Relaxed point defects in AgInO2 (P63/mmc)

Each is one defect in a periodic cell, named by the atoms that it adds and removes. Nearby atoms may have rearranged, and its site needn't be the most stable one. Unless it was free, the lattice is the bulk crystal's, which may come from another functional.

One O vacancy (Ag24In24O47), relaxed in r2SCAN:
95
Lattice="-9.8527 -5.6885 0 9.8527 -5.6885 0 0 0 12.6339" pbc="T T T"
In -6.567 -5.689 -0.001
In 0 -5.686 -0.001
In 6.567 -5.689 -0.001
In -1.644 -8.532 0.064
In 1.644 -8.532 0.064
In 0 -0.002 0.064
O -8.196 -6.642 1.086
O -4.925 -6.637 1.077
O -1.64 -6.621 1.086
O 1.64 -6.621 1.086
O 4.925 -6.637 1.077
O 8.196 -6.642 1.086
O -6.556 -3.802 1.086
O -3.284 -3.792 1.075
O 0 -3.791 1.077
O 3.284 -3.792 1.075
O 6.556 -3.802 1.086
Ag 0 -9.481 2.701
Ag -8.196 -6.628 3.167
Ag -4.926 -6.637 3.164
Ag -1.627 -6.628 3.167
Ag 1.627 -6.628 3.167
Ag 4.926 -6.637 3.164
Ag 8.196 -6.628 3.167
Ag -6.569 -3.81 3.167
Ag -3.284 -3.792 3.165
Ag 0 -3.792 3.164
Ag 3.284 -3.792 3.165
Ag 6.569 -3.81 3.167
O 0 -9.481 5.111
O -8.2 -6.639 5.244
O -4.927 -6.636 5.249
O -1.639 -6.626 5.244
O 1.639 -6.626 5.244
O 4.927 -6.636 5.249
O 8.2 -6.639 5.244
O -6.561 -3.801 5.244
O 0 -3.793 5.249
O 6.561 -3.801 5.244
O -3.284 -3.792 5.25
O 3.284 -3.792 5.25
In 0 -11.348 6.265
In -4.921 -8.532 6.325
In -1.617 -8.547 6.265
In 1.617 -8.547 6.265
In 4.921 -8.532 6.325
In -6.571 -5.687 6.332
In -3.282 -5.693 6.325
In 0 -5.691 6.332
In 3.282 -5.693 6.325
In 6.571 -5.687 6.332
In -1.639 -2.84 6.325
In 1.639 -2.84 6.325
O -1.63 -10.422 7.387
O 1.63 -10.422 7.387
O -3.264 -7.597 7.387
O 0 -7.599 7.387
O 3.264 -7.597 7.387
O -4.924 -4.743 7.399
O -1.641 -4.737 7.399
O 1.641 -4.737 7.399
O 4.924 -4.743 7.399
O -3.288 -1.897 7.399
O 0 -1.872 7.387
O 3.288 -1.897 7.399
Ag -1.603 -10.406 9.491
Ag 1.603 -10.406 9.491
Ag -6.566 -7.582 9.477
Ag -3.247 -7.606 9.477
Ag 0 -7.629 9.491
Ag 3.247 -7.606 9.477
Ag 6.566 -7.582 9.477
Ag -4.928 -4.744 9.477
Ag -1.638 -4.74 9.477
Ag 1.638 -4.74 9.477
Ag 4.928 -4.744 9.477
Ag 0 -1.853 9.477
O -1.603 -10.406 11.607
O 1.603 -10.406 11.607
O -6.569 -7.581 11.559
O -3.26 -7.598 11.574
O 0 -7.629 11.607
O 3.26 -7.598 11.574
O 6.569 -7.581 11.559
O -4.93 -4.741 11.559
O -1.64 -4.743 11.559
O 1.64 -4.743 11.559
O 4.93 -4.741 11.559
O 0 -1.868 11.574
In -3.287 -5.688 12.632
In 3.287 -5.688 12.632
In -4.925 -2.842 12.632
In -1.641 -2.847 12.632
In 1.641 -2.847 12.632
In 4.925 -2.842 12.632
